Relaxed surfaces of Mg2AlB5 (R-3m)

Miller indices refer to the conventional cell with roughly a = 3.0 Å, c = 58.6 Å. A slab's termination, or an adsorbate's site, needn't be the most stable one. Unless it was free, the lattice is the bulk crystal's, which may come from another functional.

A (0001) slab (2 Al, 10 B and 4 Mg atoms), relaxed in RPBE:
16
Lattice="3.087 0 0 -1.5435 2.6735 0 0 0 31.6754" pbc="T T F"
Al 0 0 7.089
B 1.544 0.891 8.669
B 0 1.782 8.669
Mg 0 0 10.519
B 1.544 0.891 12.272
B 0 1.782 12.272
Mg 0 0 14.066
B 1.544 0.891 15.838
B 0 1.782 15.838
Mg 0 0 17.609
B 1.544 0.891 19.404
B 0 1.782 19.404
Mg 0 0 21.157
B 1.544 0.891 23.007
B 0 1.782 23.006
Al 0 0 24.587

A (0001) slab with Cl added as an adsorbate (8 Al, 40 B, 1 Cl and 16 Mg atoms), relaxed in RPBE with the first 36 atoms held:
65
Lattice="6.1741 0 0 -3.087 5.3469 0 0 0 31.6754" pbc="T T F"
Al 0 0 5.839
Al 3.087 0 5.839
Al -1.544 2.673 5.839
Al 1.544 2.673 5.839
B 1.544 0.891 7.419
B 4.631 0.891 7.419
B 0 1.782 7.419
B 3.087 1.782 7.419
B 0 3.565 7.419
B 3.087 3.565 7.419
B -1.544 4.456 7.419
B 1.544 4.456 7.419
Mg 0 0 9.269
Mg 3.087 0 9.269
Mg -1.544 2.673 9.269
Mg 1.544 2.673 9.269
B 1.544 0.891 11.022
B 4.631 0.891 11.022
B 0 1.782 11.022
B 3.087 1.782 11.022
B 0 3.565 11.022
B 3.087 3.565 11.022
B -1.544 4.456 11.022
B 1.544 4.456 11.022
Mg 0 0 12.816
Mg 3.087 0 12.816
Mg -1.544 2.673 12.816
Mg 1.544 2.673 12.816
B 1.544 0.891 14.588
B 4.631 0.891 14.588
B 0 1.782 14.588
B 3.087 1.782 14.588
B 0 3.565 14.588
B 3.087 3.565 14.588
B -1.544 4.456 14.588
B 1.544 4.456 14.588
Mg 0 0 16.357
Mg 3.087 0 16.356
Mg -1.543 2.673 16.356
Mg 1.543 2.673 16.356
B 1.543 0.891 18.151
B 4.631 0.891 18.151
B 0 1.782 18.151
B 3.087 1.782 18.151
B 0 3.565 18.151
B 3.087 3.565 18.151
B -1.544 4.456 18.151
B 1.544 4.456 18.151
Mg 0 0 19.889
Mg 3.087 0 19.893
Mg -1.543 2.673 19.893
Mg 1.543 2.673 19.893
B 3.087 1.782 21.701
B 0 3.565 21.7
B 1.554 0.897 21.777
B 4.62 0.897 21.777
B 0 1.795 21.777
B 3.087 3.552 21.777
B -1.533 4.449 21.777
B 1.533 4.449 21.777
Al 0 0 23.216
Al 3.087 0 23.328
Al -1.543 2.673 23.328
Al 1.543 2.673 23.328
Cl 0 0 25.376

A (0001) slab with Cl added as an adsorbate (8 Al, 40 B, 1 Cl and 16 Mg atoms), relaxed in RPBE with the first 36 atoms held:
65
Lattice="6.1741 0 0 -3.087 5.3469 0 0 0 31.6754" pbc="T T F"
Al 0 0 5.839
Al 3.087 0 5.839
Al -1.544 2.673 5.839
Al 1.544 2.673 5.839
B 1.544 0.891 7.419
B 4.631 0.891 7.419
B 0 1.782 7.419
B 3.087 1.782 7.419
B 0 3.565 7.419
B 3.087 3.565 7.419
B -1.544 4.456 7.419
B 1.544 4.456 7.419
Mg 0 0 9.269
Mg 3.087 0 9.269
Mg -1.544 2.673 9.269
Mg 1.544 2.673 9.269
B 1.544 0.891 11.022
B 4.631 0.891 11.022
B 0 1.782 11.022
B 3.087 1.782 11.022
B 0 3.565 11.022
B 3.087 3.565 11.022
B -1.544 4.456 11.022
B 1.544 4.456 11.022
Mg 0 0 12.816
Mg 3.087 0 12.816
Mg -1.544 2.673 12.816
Mg 1.544 2.673 12.816
B 1.544 0.891 14.588
B 4.631 0.891 14.588
B 0 1.782 14.588
B 3.087 1.782 14.588
B 0 3.565 14.588
B 3.087 3.565 14.588
B -1.544 4.456 14.588
B 1.544 4.456 14.588
Mg -0.002 0.002 16.356
Mg 3.088 0.001 16.356
Mg -1.542 2.671 16.356
Mg 1.542 2.673 16.356
B 4.632 0.892 18.142
B -0.003 1.781 18.142
B 1.544 0.892 18.152
B 3.086 1.781 18.152
B 0.001 3.564 18.152
B 3.085 3.564 18.156
B -1.543 4.456 18.156
B 1.541 4.456 18.152
Mg 1.545 2.674 19.901
Mg 4.627 2.676 19.891
Mg -0.003 5.345 19.901
Mg 3.088 5.343 19.891
B 4.63 0.891 21.68
B -0.002 1.781 21.681
B 1.539 0.881 21.769
B 3.089 1.791 21.769
B -0.011 3.566 21.769
B 3.091 3.567 21.811
B -1.55 4.452 21.811
B 1.552 4.453 21.769
Al 3.213 0.073 23.326
Al 6.129 0.074 23.312
Al 1.415 2.599 23.326
Al 4.672 2.598 23.312
Cl -2.315 4.01 25.152

A (0001) slab with Cl added as an adsorbate (8 Al, 40 B, 1 Cl and 16 Mg atoms), relaxed in RPBE with the first 36 atoms held:
65
Lattice="6.1741 0 0 -3.087 5.3469 0 0 0 31.6754" pbc="T T F"
Al 0 0 5.839
Al 3.087 0 5.839
Al -1.544 2.673 5.839
Al 1.544 2.673 5.839
B 1.544 0.891 7.419
B 4.631 0.891 7.419
B 0 1.782 7.419
B 3.087 1.782 7.419
B 0 3.565 7.419
B 3.087 3.565 7.419
B -1.544 4.456 7.419
B 1.544 4.456 7.419
Mg 0 0 9.269
Mg 3.087 0 9.269
Mg -1.544 2.673 9.269
Mg 1.544 2.673 9.269
B 1.544 0.891 11.022
B 4.631 0.891 11.022
B 0 1.782 11.022
B 3.087 1.782 11.022
B 0 3.565 11.022
B 3.087 3.565 11.022
B -1.544 4.456 11.022
B 1.544 4.456 11.022
Mg 0 0 12.816
Mg 3.087 0 12.816
Mg -1.544 2.673 12.816
Mg 1.544 2.673 12.816
B 1.544 0.891 14.588
B 4.631 0.891 14.588
B 0 1.782 14.588
B 3.087 1.782 14.588
B 0 3.565 14.588
B 3.087 3.565 14.588
B -1.544 4.456 14.588
B 1.544 4.456 14.588
Mg 3.087 0 16.357
Mg 1.546 2.675 16.356
Mg 4.628 2.675 16.356
Mg 3.087 5.344 16.356
B 3.087 3.565 18.137
B 1.545 0.89 18.154
B 4.629 0.89 18.154
B 0 1.782 18.157
B 3.087 1.784 18.15
B 0 3.566 18.154
B -1.545 4.455 18.15
B 1.545 4.455 18.15
Mg 0 0.004 19.893
Mg 3.087 0 19.909
Mg -1.54 2.672 19.893
Mg 1.54 2.672 19.893
B 3.087 3.565 21.649
B 3.087 1.784 21.737
B -1.545 4.455 21.737
B 1.545 4.455 21.737
B 1.533 0.897 21.8
B 4.641 0.897 21.8
B 0 1.782 21.802
B 0 3.552 21.8
Al 3.087 0 23.347
Al 1.646 2.733 23.31
Al 4.528 2.733 23.31
Al 3.087 5.228 23.31
Cl 0 1.782 25.116

A (0001) slab with OH added as an adsorbate (8 Al, 40 B, 1 H, 16 Mg and 1 O atoms), relaxed in RPBE with the first 36 atoms held:
66
Lattice="6.1741 0 0 -3.087 5.3469 0 0 0 31.6754" pbc="T T F"
Al 0 0 5.839
Al 3.087 0 5.839
Al -1.544 2.673 5.839
Al 1.544 2.673 5.839
B 1.544 0.891 7.419
B 4.631 0.891 7.419
B 0 1.782 7.419
B 3.087 1.782 7.419
B 0 3.565 7.419
B 3.087 3.565 7.419
B -1.544 4.456 7.419
B 1.544 4.456 7.419
Mg 0 0 9.269
Mg 3.087 0 9.269
Mg -1.544 2.673 9.269
Mg 1.544 2.673 9.269
B 1.544 0.891 11.022
B 4.631 0.891 11.022
B 0 1.782 11.022
B 3.087 1.782 11.022
B 0 3.565 11.022
B 3.087 3.565 11.022
B -1.544 4.456 11.022
B 1.544 4.456 11.022
Mg 0 0 12.816
Mg 3.087 0 12.816
Mg -1.544 2.673 12.816
Mg 1.544 2.673 12.816
B 1.544 0.891 14.588
B 4.631 0.891 14.588
B 0 1.782 14.588
B 3.087 1.782 14.588
B 0 3.565 14.588
B 3.087 3.565 14.588
B -1.544 4.456 14.588
B 1.544 4.456 14.588
Mg -0.001 0.003 16.355
Mg 3.089 0.001 16.356
Mg -1.541 2.671 16.355
Mg 1.542 2.673 16.356
B 4.634 0.893 18.145
B -0.001 1.782 18.144
B -1.541 4.457 18.15
B 1.545 0.893 18.151
B 3.087 1.781 18.152
B 0.003 3.565 18.151
B 3.087 3.565 18.15
B 1.543 4.456 18.152
Mg 3.088 0 19.902
Mg -1.544 2.679 19.887
Mg 1.548 2.675 19.902
Mg -3.082 5.344 19.887
B 4.638 0.896 21.703
B -0.003 1.78 21.693
B 1.542 0.881 21.763
B 3.093 1.796 21.769
B -0.009 3.568 21.763
B 3.094 3.568 21.764
B -1.545 4.455 21.758
B 1.558 4.454 21.769
Al 0.007 0.007 23.312
Al 3.23 0.082 23.319
Al 1.392 2.586 23.319
Al -1.534 2.676 23.312
O 3.812 3.984 24.523
H -2.183 4.089 25.473

A (0001) slab with OH added as an adsorbate (8 Al, 40 B, 1 H, 16 Mg and 1 O atoms), relaxed in RPBE with the first 36 atoms held:
66
Lattice="6.1741 0 0 -3.087 5.3469 0 0 0 31.6754" pbc="T T F"
Al 0 0 5.839
Al 3.087 0 5.839
Al -1.544 2.673 5.839
Al 1.544 2.673 5.839
B 1.544 0.891 7.419
B 4.631 0.891 7.419
B 0 1.782 7.419
B 3.087 1.782 7.419
B 0 3.565 7.419
B 3.087 3.565 7.419
B -1.544 4.456 7.419
B 1.544 4.456 7.419
Mg 0 0 9.269
Mg 3.087 0 9.269
Mg -1.544 2.673 9.269
Mg 1.544 2.673 9.269
B 1.544 0.891 11.022
B 4.631 0.891 11.022
B 0 1.782 11.022
B 3.087 1.782 11.022
B 0 3.565 11.022
B 3.087 3.565 11.022
B -1.544 4.456 11.022
B 1.544 4.456 11.022
Mg 0 0 12.816
Mg 3.087 0 12.816
Mg -1.544 2.673 12.816
Mg 1.544 2.673 12.816
B 1.544 0.891 14.588
B 4.631 0.891 14.588
B 0 1.782 14.588
B 3.087 1.782 14.588
B 0 3.565 14.588
B 3.087 3.565 14.588
B -1.544 4.456 14.588
B 1.544 4.456 14.588
Mg 0 0 16.357
Mg 3.088 0 16.356
Mg -1.543 2.673 16.356
Mg 1.543 2.674 16.356
B 4.632 0.891 18.147
B 0 1.782 18.149
B 1.544 4.457 18.148
B 1.543 0.892 18.152
B 3.087 1.783 18.151
B 0.001 3.564 18.151
B 3.087 3.565 18.152
B -1.544 4.456 18.154
Mg 0.001 0 19.889
Mg 3.087 0 19.893
Mg -1.543 2.675 19.893
Mg 1.545 2.674 19.894
B 4.622 0.897 21.739
B 3.087 1.783 21.703
B -0.001 3.567 21.7
B 1.554 0.896 21.788
B 0.004 1.795 21.76
B 3.089 3.555 21.786
B 1.536 4.448 21.757
B -1.534 4.451 21.804
Al 6.142 0.018 23.22
Al 3.127 0.021 23.318
Al 4.626 2.629 23.319
Al 1.503 2.699 23.326
O -2.782 5.189 24.921
H 5.832 0.181 25.559
